Relaxed structures from a DFT study of the aqueous cleavage of the Si-Si bond of SiH2(OH)-SiH2CH3 (a cluster model of carbon-doped silicon) by HF; 3 further explicit waters

They can include metastable forms and fragments. Learned potentials proposed many of the starting structures.

The reactants' complex (1 C, 1 F, 15 H, 4 O and 2 Si atoms, singlet), relaxed in B3LYP-D4 in a continuum of water:
23
pbc="F F F"
C -1.971 -0.734 -1.273
Si -1.057 -1.809 -0.037
Si 1.26 -1.855 -0.435
O 1.945 -0.335 -0.345
F -0.914 2.772 -0.084
O 0.859 1.613 -1.814
O -0.647 1.697 2.047
O 1.888 0.911 2.095
H -3.058 -0.772 -1.096
H -1.642 0.313 -1.186
H -1.774 -1.074 -2.302
H -1.297 -1.314 1.35
H -1.558 -3.214 -0.09
H 1.972 -2.665 0.588
H 1.542 -2.459 -1.77
H 1.547 0.382 -0.917
H -0.813 2.299 0.829
H 0.183 2.041 -1.243
H 0.359 1.246 -2.559
H -1.208 0.906 2.108
H 0.298 1.365 2.115
H 2.102 0.261 2.782
H 1.984 0.428 1.238

The products' complex (1 C, 1 F, 15 H, 4 O and 2 Si atoms, singlet), relaxed in B3LYP-D4 in a continuum of water:
23
pbc="F F F"
C -0.576 0.398 -2.109
Si -1.553 -1.123 -1.641
Si -1.521 -0.631 2.308
O -0.138 -0.204 1.572
F -1.314 -0.58 3.923
O 0.679 2.215 1.033
O 2.027 -1.303 0.246
O 2.757 1.262 -0.45
H 0.181 0.153 -2.871
H -0.061 0.812 -1.23
H -1.242 1.174 -2.52
H -2.546 -0.817 -0.576
H -2.303 -1.658 -2.809
H -2.624 0.307 2.028
H -1.812 -2.037 1.985
H 0.125 0.761 1.418
H 1.029 2.691 1.801
H 1.472 1.976 0.484
H -0.666 -2.205 -1.137
H 1.208 -1.046 0.728
H 2.608 1.404 -1.398
H 1.72 -1.855 -0.489
H 2.549 0.307 -0.297

An intermediate (1 C, 1 F, 15 H, 4 O and 2 Si atoms, singlet), relaxed in B3LYP-D4 in a continuum of water:
23
pbc="F F F"
C 0.374 -1.899 1.805
Si -0.465 -0.219 1.675
Si 0.826 1.433 0.591
O 2.241 0.371 0.188
F -0.717 2.528 0.758
O -2.044 1.674 -1.372
O -1.14 -0.579 -2.137
O 1.272 -1.045 -1.796
H -0.245 -2.619 2.364
H 0.562 -2.312 0.801
H 1.345 -1.81 2.319
H -1.781 -0.395 0.989
H -0.805 0.26 3.051
H 1.564 2.388 1.464
H 0.743 1.773 -0.853
H 2.593 -0.16 0.918
H 1.768 -0.814 -2.597
H -1.62 2.04 -0.552
H -2.987 1.585 -1.163
H -1.627 -1.269 -1.653
H -1.482 0.344 -1.794
H 1.711 -0.537 -1.037
H -0.086 -0.738 -1.97

An intermediate (1 C, 1 F, 15 H, 4 O and 2 Si atoms, singlet), relaxed in B3LYP-D4 in a continuum of water:
23
pbc="F F F"
C 0.987 0.89 1.523
Si -0.583 1.758 0.973
Si -2.476 0.368 0.989
O -1.27 -0.882 -0.599
F -3.458 1.136 2.13
O 0.687 -2.571 0.353
O 2.373 -1.344 -1.442
O 0.385 0.299 -2.52
H 1.249 0.082 0.824
H 1.827 1.602 1.562
H 0.859 0.451 2.525
H -0.402 2.302 -0.404
H -0.843 2.929 1.86
H -3.386 0.428 -0.176
H -2.37 -0.959 1.634
H -0.611 -1.498 -0.193
H -0.773 -0.425 -1.314
H 1.381 -2.162 -0.222
H 0.939 -2.33 1.257
H 3.064 -0.797 -1.039
H 1.744 -0.705 -1.846
H 0.204 0.167 -3.465
H 0.475 1.26 -2.411
